Relaxed structures from a DFT study of Fe on Ga's site at the Ga core of the 90° Shockley partial in GaAs (F-43m)

They can include metastable forms and reference structures, such as a clean host or a free molecule. Learned potentials proposed many of the starting structures, and made any amorphous part.

The defect in the dipole's cell (As288FeGa287, charge -1, net moment 4 μB), relaxed in r2SCAN:
576
Lattice="19.6274 -19.6999 0.0151 21.968 19.6999 -0.0305 0 0 16.0337" pbc="T T T"
As 20.448 -16.829 0.011
As 15.682 -13.537 0.017
Ga 18.002 -12.714 0.016
As 10.982 -10.26 0.025
As 17.969 -10.252 0.011
Ga 20.288 -9.437 0.007
As 20.319 -6.977 0.007
Ga 22.636 -6.155 0.001
Ga 29.481 -6.223 0.013
Ga 8.598 -6.123 0.019
As 29.515 -3.784 -0.004
As 36.209 -3.758 0.009
As 8.515 -3.668 0.022
As 22.753 -3.695 -0.003
Ga 3.825 -2.866 0.015
Ga 18.174 -2.863 -0.003
As 3.516 -0.409 0.039
Ga 1.156 0.414 0.005
As 35.445 2.817 0.013
As 7.653 2.885 0.001
As 21.133 2.87 -0.006
As 14.358 3.011 -0.002
Ga 23.468 3.703 -0.01
Ga 37.752 3.701 -0.001
Ga 16.636 3.759 0.008
As 30.604 6.098 0.027
As 16.712 6.195 0.009
As 23.58 6.159 -0.004
Ga 32.944 6.948 0.008
Ga 19.004 7 0
Ga 25.913 6.97 -0.001
As 12.135 9.428 -0.011
As 19.024 9.447 0.003
As 25.948 9.432 -0.002
Ga 14.431 10.226 0.025
Ga 21.322 10.27 -0.005
Ga 28.274 10.254 0.01
As 21.284 12.725 -0.008
As 28.249 12.719 -0.003
Ga 16.677 13.501 -0.001
Ga 23.588 13.546 -0.011
As 23.486 16.002 -0.019
Ga 18.839 16.811 -0.012
Ga 7.966 0.414 0.08
Ga 30.595 3.61 0.073
As 14.399 12.662 0.063
Ga 31.801 -3.006 0.161
Ga 13.868 0.631 0.286
As 32.281 -0.655 0.56
Ga 11.647 0.614 1.358
As 12.25 -3.582 1.869
As 28.742 -0.478 1.946
As 34.684 -0.519 1.91
Ga 24.313 0.422 1.927
As 10.973 2.944 1.911
As 16.99 -16.822 2.02
Ga 19.292 -15.992 2.018
As 19.177 -13.536 2.015
As 26.05 -13.502 1.991
Ga 14.473 -12.749 2.023
Ga 21.482 -12.72 2.009
As 14.467 -10.263 2.011
As 21.44 -10.263 2.008
As 28.307 -10.245 1.993
Ga 30.618 -9.492 2.003
Ga 9.819 -9.396 2.032
Ga 16.8 -9.432 2.017
Ga 23.742 -9.44 2.004
As 30.608 -7.068 2.003
As 16.835 -6.962 2.018
As 23.762 -6.987 2.005
As 9.831 -6.904 2.018
Ga 19.172 -6.151 2.012
Ga 26.065 -6.177 1.998
Ga 12.181 -6.059 1.951
As 5.031 -3.673 2.03
As 19.294 -3.689 2.013
As 26.15 -3.722 1.995
Ga 21.632 -2.859 1.999
Ga 28.454 -2.935 1.998
Ga 35.107 -2.916 2.024
Ga 14.685 -2.808 1.984
As 21.952 -0.41 1.978
Ga 17.494 0.414 2.033
Ga 39.303 0.422 1.978
As 4.246 2.87 2.002
As 17.716 2.872 2.007
As 24.633 2.869 1.983
Ga 34.174 3.551 2.025
Ga 20.018 3.701 2.004
Ga 27.011 3.661 1.99
Ga 6.497 3.759 1.964
Ga 13.216 3.828 1.977
As 27.089 6.133 1.997
As 34.106 6.06 2.004
As 13.274 6.248 2.006
As 20.128 6.157 2.003
Ga 29.44 6.936 2.037
Ga 8.704 7.027 1.957
Ga 15.576 6.997 2.012
Ga 22.436 6.988 2.001
As 15.582 9.432 2.023
As 22.473 9.446 2.001
As 29.464 9.425 2.014
Ga 17.871 10.256 2.007
Ga 24.788 10.27 2.001
As 17.831 12.702 2.005
As 24.763 12.731 1.997
Ga 20.117 13.533 1.997
Ga 27.081 13.566 2.003
As 20.01 15.983 1.987
Ga 22.291 16.818 1.982
As 21.999 19.277 1.97
Ga 32.887 -6.254 2.102
Ga 7.351 -2.795 2.061
As 15.207 -0.398 2.061
Ga 4.661 0.422 2.061
As 31.717 2.748 2.116
As 32.859 -3.826 2.184
As 7.033 -0.341 2.192
Ga 31.017 0.363 2.357
As 11.774 -0.368 3.656
Ga 11.195 -2.755 3.92
Ga 27.622 0.398 3.905
Ga 35.84 0.403 3.887
Ga 9.862 3.812 3.931
As 9.849 6.243 3.948
As 20.444 -16.826 4.025
Ga 22.734 -15.997 4.022
As 15.689 -13.539 4.022
As 22.623 -13.545 4.017
Ga 18.009 -12.715 4.019
Ga 24.912 -12.721 4.009
As 10.983 -10.27 4.029
As 17.974 -10.255 4.017
As 24.866 -10.274 4.009
Ga 27.159 -9.468 4
Ga 13.307 -9.395 4.01
Ga 20.292 -9.439 4.013
As 20.322 -6.981 4.013
As 27.156 -7.037 4.004
As 13.325 -6.907 3.989
Ga 29.465 -6.323 4.003
Ga 22.635 -6.156 4.008
Ga 15.679 -6.111 4.024
Ga 8.675 -6.006 4.027
As 29.462 -3.911 3.985
As 22.746 -3.699 4.004
As 36.242 -3.748 4.021
As 15.776 -3.644 4.034
As 8.704 -3.498 4.028
Ga 3.786 -2.881 4.019
Ga 25.061 -2.878 3.997
Ga 18.156 -2.849 4.02
As 3.451 -0.425 4.009
As 25.319 -0.424 3.978
As 38.201 -0.424 3.979
Ga 1.137 0.418 3.999
Ga 20.861 0.421 4.021
As 28.147 2.821 4.018
As 35.447 2.847 4.018
As 14.289 2.875 3.962
As 21.153 2.872 4.003
As 7.579 3.004 3.99
Ga 16.582 3.689 4.004
Ga 23.485 3.701 3.993
Ga 37.767 3.702 3.992
As 16.683 6.145 4.012
As 23.596 6.164 3.999
Ga 32.945 6.936 4.01
Ga 12.14 7.028 4.005
Ga 18.981 6.968 4.006
Ga 25.928 6.984 3.998
As 19.01 9.421 4.006
As 12.132 9.454 4.008
As 25.971 9.455 4
Ga 14.439 10.216 4.032
Ga 21.308 10.254 4.005
Ga 28.303 10.296 4.009
As 21.272 12.708 4.001
As 28.309 12.781 4
Ga 16.69 13.507 4.016
Ga 23.573 13.531 3.998
As 23.459 15.985 3.991
Ga 18.869 16.822 3.995
As 18.516 -0.406 4.077
Ga 14.066 0.401 4.054
Ga 30.581 3.59 4.111
As 30.6 6.083 4.065
As 14.422 12.645 4.062
Ga 31.68 -3.034 4.195
Ga 8.075 0.613 4.263
As 31.173 -0.632 4.706
Ga 10.305 0.605 5.304
As 28.868 -0.617 5.744
As 34.838 -0.462 5.924
As 10.944 2.924 5.908
As 16.978 -16.823 6.035
Ga 19.285 -15.995 6.033
As 19.171 -13.538 6.029
As 26.049 -13.503 6.027
Ga 14.514 -12.705 6.025
Ga 21.478 -12.722 6.025
As 21.435 -10.266 6.022
As 28.31 -10.251 6.002
As 14.487 -10.236 6.013
Ga 30.612 -9.471 6.026
Ga 9.819 -9.401 6.03
Ga 16.817 -9.422 6.021
Ga 23.737 -9.445 6.014
As 16.849 -6.961 6.018
As 23.755 -6.993 6.014
As 30.607 -7.042 6.03
As 9.829 -6.91 6.027
Ga 26.06 -6.198 6.011
Ga 12.175 -6.058 6.011
Ga 19.182 -6.15 6.018
As 26.129 -3.752 6.006
As 5.002 -3.705 6.015
As 19.303 -3.694 6.017
As 12.23 -3.572 6.01
Ga 28.431 -3.017 5.97
Ga 21.638 -2.864 6.012
Ga 35.094 -2.925 6.012
Ga 7.307 -2.817 6.006
As 21.954 -0.415 6.029
Ga 4.476 0.411 6.046
Ga 24.275 0.437 6
Ga 39.325 0.425 5.976
As 4.238 2.875 6.015
As 17.696 2.868 6.013
As 24.613 2.881 6.008
Ga 13.233 3.719 5.971
Ga 20.012 3.69 6.005
Ga 26.975 3.694 5.994
Ga 34.255 3.686 6.037
Ga 6.5 3.756 6.017
As 20.122 6.15 6.009
As 34.16 6.15 6.016
As 13.259 6.168 5.99
As 27.077 6.156 6.01
Ga 8.71 7.012 5.966
Ga 15.555 6.968 6.015
Ga 22.434 6.976 6.003
Ga 29.425 6.962 6.04
As 15.574 9.411 6.031
As 22.468 9.434 6.007
As 29.458 9.441 6.019
Ga 17.868 10.231 6.011
Ga 24.784 10.254 6.004
As 17.839 12.676 6.008
As 24.752 12.712 6.001
Ga 20.12 13.529 6.008
Ga 27.067 13.541 5.997
As 20.017 15.983 6.002
Ga 22.298 16.822 6.001
As 22.032 19.285 5.997
Ga 32.904 -6.271 6.079
As 32.875 -3.839 6.14
Ga 14.638 -2.783 6.061
As 6.752 -0.406 6.062
Ga 17.324 0.422 6.075
As 31.923 2.816 6.131
As 14.94 -0.334 6.197
Ga 32.59 0.43 6.397
As 10.176 -0.407 7.582
Ga 10.815 -2.784 7.914
As 25.486 -0.42 7.931
Ga 27.883 0.414 7.87
Ga 35.941 0.382 7.907
Ga 9.874 3.782 7.92
As 20.449 -16.826 8.041
Ga 22.74 -15.998 8.036
As 15.685 -13.532 8.036
As 22.634 -13.54 8.03
Ga 18.006 -12.711 8.035
Ga 24.918 -12.688 8.025
As 10.982 -10.258 8.039
As 17.971 -10.249 8.03
As 24.885 -10.242 8.021
Ga 13.314 -9.416 8.021
Ga 20.29 -9.434 8.026
Ga 27.188 -9.438 8.01
As 20.321 -6.975 8.026
As 27.203 -6.989 8.015
As 13.349 -6.942 7.999
Ga 22.639 -6.153 8.02
Ga 29.507 -6.195 8.027
Ga 8.596 -6.128 8.031
Ga 15.696 -6.134 8.026
As 36.231 -3.786 8.006
As 8.506 -3.673 8.023
As 15.813 -3.675 8.028
As 22.756 -3.693 8.017
As 29.564 -3.739 8.014
Ga 3.815 -2.874 8.034
Ga 18.172 -2.864 8.026
Ga 25.076 -2.862 8.003
As 18.486 -0.417 8.048
As 38.247 -0.433 7.988
Ga 7.903 0.39 8.038
Ga 20.817 0.422 8.017
As 35.455 2.823 8.03
As 7.639 2.871 7.989
As 21.129 2.87 8.018
As 28.186 2.853 7.972
As 14.363 3.006 8.006
Ga 23.464 3.704 8.01
Ga 37.766 3.708 8.017
Ga 16.642 3.758 8.016
As 30.604 6.098 8.039
As 9.843 6.213 7.962
As 16.71 6.192 8.02
As 23.578 6.16 8.014
Ga 12.141 6.989 7.99
Ga 19.003 6.997 8.015
Ga 25.91 6.97 8.016
Ga 32.943 6.953 8.017
As 12.135 9.418 7.999
As 19.022 9.443 8.019
As 25.946 9.431 8.015
Ga 14.431 10.215 8.036
Ga 21.32 10.264 8.013
Ga 28.273 10.252 8.024
As 21.282 12.717 8.013
As 28.246 12.716 8.009
Ga 16.69 13.475 8.008
Ga 23.585 13.539 8.008
As 23.48 15.993 8.005
Ga 18.856 16.802 8.005
As 3.48 -0.419 8.1
Ga 1.145 0.416 8.063
Ga 30.597 3.61 8.081
As 14.405 12.652 8.073
Ga 31.88 -3.011 8.202
Ga 13.88 0.625 8.259
As 32.442 -0.622 8.696
Ga 11.617 0.631 9.215
As 34.714 -0.609 9.779
As 12.217 -3.561 9.89
As 28.77 -0.473 9.935
Ga 24.312 0.424 9.946
As 10.983 2.943 9.896
As 16.992 -16.818 10.043
Ga 19.297 -15.988 10.043
As 19.176 -13.535 10.036
As 26.063 -13.525 10.014
Ga 14.473 -12.747 10.039
Ga 21.482 -12.717 10.031
As 14.466 -10.263 10.032
As 21.442 -10.262 10.027
As 28.311 -10.266 10.009
Ga 30.617 -9.505 10.015
Ga 9.818 -9.399 10.046
Ga 16.8 -9.433 10.036
Ga 23.744 -9.437 10.026
As 30.605 -7.079 10.017
As 16.835 -6.963 10.041
As 23.768 -6.984 10.022
As 9.827 -6.909 10.031
Ga 19.172 -6.152 10.031
Ga 26.072 -6.174 10.014
Ga 12.172 -6.047 9.969
As 5.024 -3.684 10.043
As 19.293 -3.691 10.037
As 26.161 -3.717 10.006
Ga 35.106 -3.027 10.026
Ga 21.631 -2.859 10.017
Ga 28.466 -2.93 10.013
Ga 14.652 -2.8 10.009
As 21.953 -0.41 10.005
Ga 39.283 0.427 10.013
As 4.265 2.869 10.023
As 17.694 2.87 10.03
As 24.631 2.87 10.001
Ga 34.159 3.566 10.028
Ga 6.53 3.729 9.986
Ga 20.003 3.697 10.026
Ga 27.009 3.662 10.007
Ga 13.219 3.836 9.979
As 27.087 6.133 10.013
As 34.103 6.069 10.016
As 20.119 6.154 10.022
As 13.272 6.252 10.015
Ga 29.437 6.938 10.049
Ga 8.718 7 9.975
Ga 15.576 6.994 10.025
Ga 22.43 6.983 10.02
As 15.582 9.428 10.038
As 22.469 9.441 10.02
As 29.462 9.425 10.028
Ga 17.871 10.251 10.026
Ga 24.785 10.264 10.018
As 17.83 12.697 10.028
As 24.759 12.724 10.016
Ga 20.117 13.528 10.018
Ga 27.078 13.555 10.017
As 20.008 15.98 10.012
Ga 22.29 16.816 10.007
As 21.978 19.274 10.017
Ga 32.892 -6.3 10.12
Ga 7.344 -2.822 10.065
As 15.101 -0.378 10.127
Ga 4.667 0.421 10.086
Ga 17.419 0.416 10.078
As 31.707 2.767 10.135
As 32.855 -3.873 10.228
As 7.053 -0.366 10.182
Ga 31.026 0.384 10.409
As 11.467 -0.309 11.547
Ga 11.11 -2.737 11.932
Ga 27.643 0.394 11.91
Ga 35.686 0.405 11.948
As 20.456 -16.826 12.044
Ga 22.749 -15.999 12.041
As 15.678 -13.546 12.039
As 22.628 -13.548 12.034
Ga 18.001 -12.721 12.037
Ga 24.922 -12.732 12.027
As 10.981 -10.267 12.045
As 17.97 -10.261 12.034
As 24.87 -10.284 12.025
Ga 27.163 -9.48 12.015
Ga 13.302 -9.388 12.027
Ga 20.289 -9.443 12.03
As 20.323 -6.985 12.028
As 27.155 -7.047 12.018
As 13.318 -6.897 12.005
Ga 29.464 -6.333 12.021
Ga 22.636 -6.157 12.022
Ga 15.673 -6.105 12.042
Ga 8.663 -6.037 12.042
As 29.453 -3.92 12.001
As 22.75 -3.701 12.016
As 8.673 -3.541 12.039
Ga 3.797 -2.884 12.04
Ga 25.064 -2.877 12.006
Ga 18.142 -2.848 12.037
As 3.473 -0.428 12.039
As 25.337 -0.424 11.983
As 38.079 -0.429 11.953
Ga 1.146 0.418 12.028
Ga 20.843 0.42 12.039
As 28.147 2.821 12.033
As 14.247 2.9 11.991
As 21.143 2.87 12.021
As 35.418 2.853 12.021
As 7.65 2.955 12.002
Ga 16.558 3.687 12.028
Ga 23.479 3.698 12.011
Ga 37.756 3.694 12.006
Ga 9.925 3.771 11.972
As 16.672 6.144 12.031
As 9.867 6.211 11.969
As 23.592 6.16 12.017
Ga 32.943 6.939 12.029
Ga 12.145 7.025 12.024
Ga 18.973 6.966 12.025
Ga 25.924 6.978 12.016
As 12.131 9.45 12.023
As 19.007 9.421 12.027
As 25.966 9.448 12.018
Ga 21.307 10.253 12.024
Ga 28.297 10.285 12.026
As 21.272 12.708 12.023
As 28.299 12.767 12.016
Ga 16.684 13.497 12.039
Ga 23.574 13.531 12.017
As 23.465 15.986 12.012
Ga 18.846 16.819 12.009
As 36.224 -3.753 12.062
As 15.759 -3.637 12.052
As 18.486 -0.403 12.097
Ga 13.848 0.451 12.082
Ga 30.571 3.61 12.132
As 30.595 6.096 12.08
Ga 14.441 10.202 12.051
As 14.42 12.628 12.088
Ga 31.668 -3.045 12.226
Ga 8.228 0.558 12.189
As 31.141 -0.64 12.699
Fe 10.442 0.56 13.473
As 28.852 -0.633 13.763
As 16.966 -16.826 14.045
Ga 19.279 -16.001 14.043
As 19.165 -13.544 14.043
As 26.065 -13.529 14.035
Ga 14.508 -12.706 14.044
Ga 21.473 -12.728 14.039
As 21.431 -10.272 14.036
As 28.311 -10.264 14.017
As 14.484 -10.236 14.027
Ga 23.733 -9.45 14.026
Ga 30.611 -9.48 14.044
Ga 16.814 -9.424 14.036
As 30.597 -7.054 14.049
As 16.848 -6.963 14.029
As 23.749 -7 14.028
As 9.826 -6.912 14.047
Ga 19.182 -6.152 14.031
Ga 26.053 -6.206 14.023
Ga 12.164 -6.038 14.021
As 26.113 -3.76 14.017
As 5.019 -3.695 14.036
As 19.304 -3.697 14.025
As 12.194 -3.546 14.018
Ga 28.414 -3.035 13.987
Ga 21.641 -2.866 14.023
Ga 7.335 -2.823 14.031
As 34.748 -0.459 13.997
As 21.967 -0.419 14.029
Ga 4.577 0.417 14.033
Ga 24.289 0.433 14.007
Ga 39.244 0.416 13.976
As 4.266 2.872 14.025
As 10.948 2.884 13.981
As 17.679 2.868 14.032
As 24.615 2.878 14.021
Ga 6.542 3.722 14.032
Ga 13.2 3.745 14.015
Ga 20 3.688 14.021
Ga 26.977 3.69 14.013
As 20.118 6.149 14.027
As 34.156 6.147 14.033
As 13.261 6.188 14.019
As 27.077 6.152 14.027
Ga 8.723 6.998 13.981
Ga 15.557 6.975 14.04
Ga 22.432 6.975 14.021
As 22.469 9.435 14.024
As 29.457 9.441 14.038
Ga 17.867 10.24 14.032
Ga 24.786 10.256 14.022
As 17.833 12.687 14.036
As 24.758 12.717 14.018
Ga 20.114 13.537 14.024
Ga 27.075 13.547 14.017
As 20.006 15.994 14.017
Ga 22.291 16.826 14.013
As 21.983 19.285 13.991
Ga 9.819 -9.403 14.051
Ga 32.893 -6.281 14.098
Ga 35.057 -2.917 14.05
Ga 14.604 -2.768 14.069
As 6.905 -0.384 14.068
Ga 17.262 0.426 14.078
As 31.9 2.831 14.141
Ga 34.235 3.681 14.064
Ga 29.423 6.964 14.062
As 15.576 9.415 14.056
As 32.849 -3.856 14.165
As 14.844 -0.312 14.195
Ga 32.466 0.434 14.424
As 10.235 -0.394 15.719
As 25.489 -0.424 15.948
Ga 27.888 0.407 15.897
Ga 22.74 -16.005 16.041
As 22.632 -13.547 16.039
Ga 24.916 -12.697 16.025
As 24.876 -10.253 16.029
Ga 13.313 -9.414 16.034
Ga 27.176 -9.45 16.02
As 27.181 -7.008 16.029
As 13.347 -6.938 16.004
Ga 15.695 -6.132 16.033
As 15.813 -3.674 16.021
Ga 25.074 -2.866 16.021
Ga 10.823 -2.772 15.969
As 18.498 -0.417 16.02
As 38.205 -0.43 16.007
Ga 20.828 0.421 16.009
Ga 35.876 0.357 16.015
As 28.186 2.848 15.992
Ga 9.891 3.804 15.955
As 9.844 6.23 15.995
Ga 12.142 7.001 16.018
